Relaxed structures: I-42d SiO2(001) on Pca21 ZrO2(100)

1 cell of SiO2(001) on 1 of ZrO2(100), with [100] along [010]; the film is strained by +4.1% and +3.6% in the plane and −2.5% along its normal. The learned potential PET-MAD placed the film on the substrate, for up to three pairs of terminations. DFT then relaxed up to 6 Å on each side of the interface, with the rest of the substrate held and the rest of the film rigid, and the same atoms of each slab alone.

The interface (48 O, 10 Si and 14 Zr atoms), relaxed in r2SCAN+rVV10:
72
Lattice="5.0641 0 0 0 5.0854 0 0 0 50.4" pbc="T T F"
O 0.026 3.837 7.589
O 2.509 1.144 7.771
Zr 1.216 2.555 8.539
Zr 3.831 5.036 8.695
O 2.74 3.485 9.394
O 0.097 1.267 9.65
O 0.111 3.8 10.187
O 2.765 0.863 10.516
Zr 3.851 2.543 11.135
Zr 1.19 5.065 11.423
O 2.205 3.311 12.018
O 4.886 1.264 12.437
O 4.88 3.803 12.758
O 2.175 0.709 13.229
Zr 1.179 2.551 13.765
Zr 3.885 0.008 14.09
O 2.889 3.252 14.626
O 0.195 1.272 15.153
O 0.195 3.814 15.338
O 2.889 0.709 15.865
Zr 3.885 2.551 16.401
Zr 1.179 0.008 16.726
O 2.175 3.252 17.262
O 4.869 1.272 17.789
O 4.869 3.814 17.974
O 2.175 0.709 18.501
Zr 1.179 2.551 19.037
Zr 3.885 0.008 19.361
O 2.889 3.252 19.898
O 0.18 1.27 20.392
O 0.195 3.815 20.63
O 2.872 0.716 21.145
Zr 3.87 2.541 21.668
Zr 1.219 5.046 22.006
O 2.187 3.26 22.579
O 4.904 1.216 22.965
O 4.821 3.772 23.266
O 2.201 0.751 23.883
Zr 1.035 2.45 24.327
Zr 3.954 5.081 24.644
O 2.69 3.447 25.41
O 4.894 1.429 25.525
O 0.323 3.968 25.872
Si 1.739 3.993 26.623
O 2.338 0.377 27.025
O 1.784 2.932 27.849
Si 2.214 1.434 28.273
O 3.637 1.55 29.003
O 1.097 0.796 29.253
Si 4.809 1.195 30.04
O 0.092 2.482 30.947
O 4.317 5.023 30.925
Si 4.735 3.759 31.834
O 3.468 3.301 32.726
O 0.936 4.22 32.726
Si 2.202 3.759 33.618
O 1.744 2.486 34.503
O 2.66 5.028 34.507
Si 2.203 1.216 35.392
O 0.936 0.758 36.284
O 3.468 1.678 36.284
Si 4.734 1.216 37.176
O 0.054 2.448 38.133
O 4.333 5.005 38.051
Si 4.907 3.809 38.969
O 1.296 4.182 39.56
O 3.831 3.59 40.151
Si 2.404 4.054 40.731
O 2.512 0.443 41.4
O 1.933 2.95 41.814
Si 1.474 1.449 42.108
O 0.2 1.044 42.818

The strained slab of I-42d SiO2(001) alone (20 O and 10 Si atoms), relaxed in r2SCAN+rVV10:
30
Lattice="5.0641 0 0 0 5.0854 0 0 0 30.24" pbc="T T F"
O 0.197 3.968 6.854
Si 1.493 3.543 7.508
O 1.947 2.037 7.784
O 2.544 4.543 8.205
Si 2.401 0.93 8.868
O 3.804 1.411 9.497
O 1.273 0.788 10.022
Si 4.901 1.16 10.649
O 0.072 2.505 11.508
O 4.342 5.038 11.563
Si 4.743 3.749 12.446
O 3.476 3.291 13.338
O 0.945 4.211 13.338
Si 2.211 3.749 14.23
O 1.753 2.477 15.115
O 2.668 5.019 15.119
Si 2.211 1.206 16.004
O 0.944 0.749 16.895
O 3.477 1.668 16.896
Si 4.743 1.207 17.787
O 0.063 2.439 18.744
O 4.341 4.996 18.663
Si 4.916 3.8 19.58
O 1.305 4.173 20.172
O 3.839 3.581 20.763
Si 2.413 4.045 21.343
O 2.521 0.434 22.012
O 1.942 2.941 22.425
Si 1.482 1.44 22.72
O 0.209 1.034 23.43
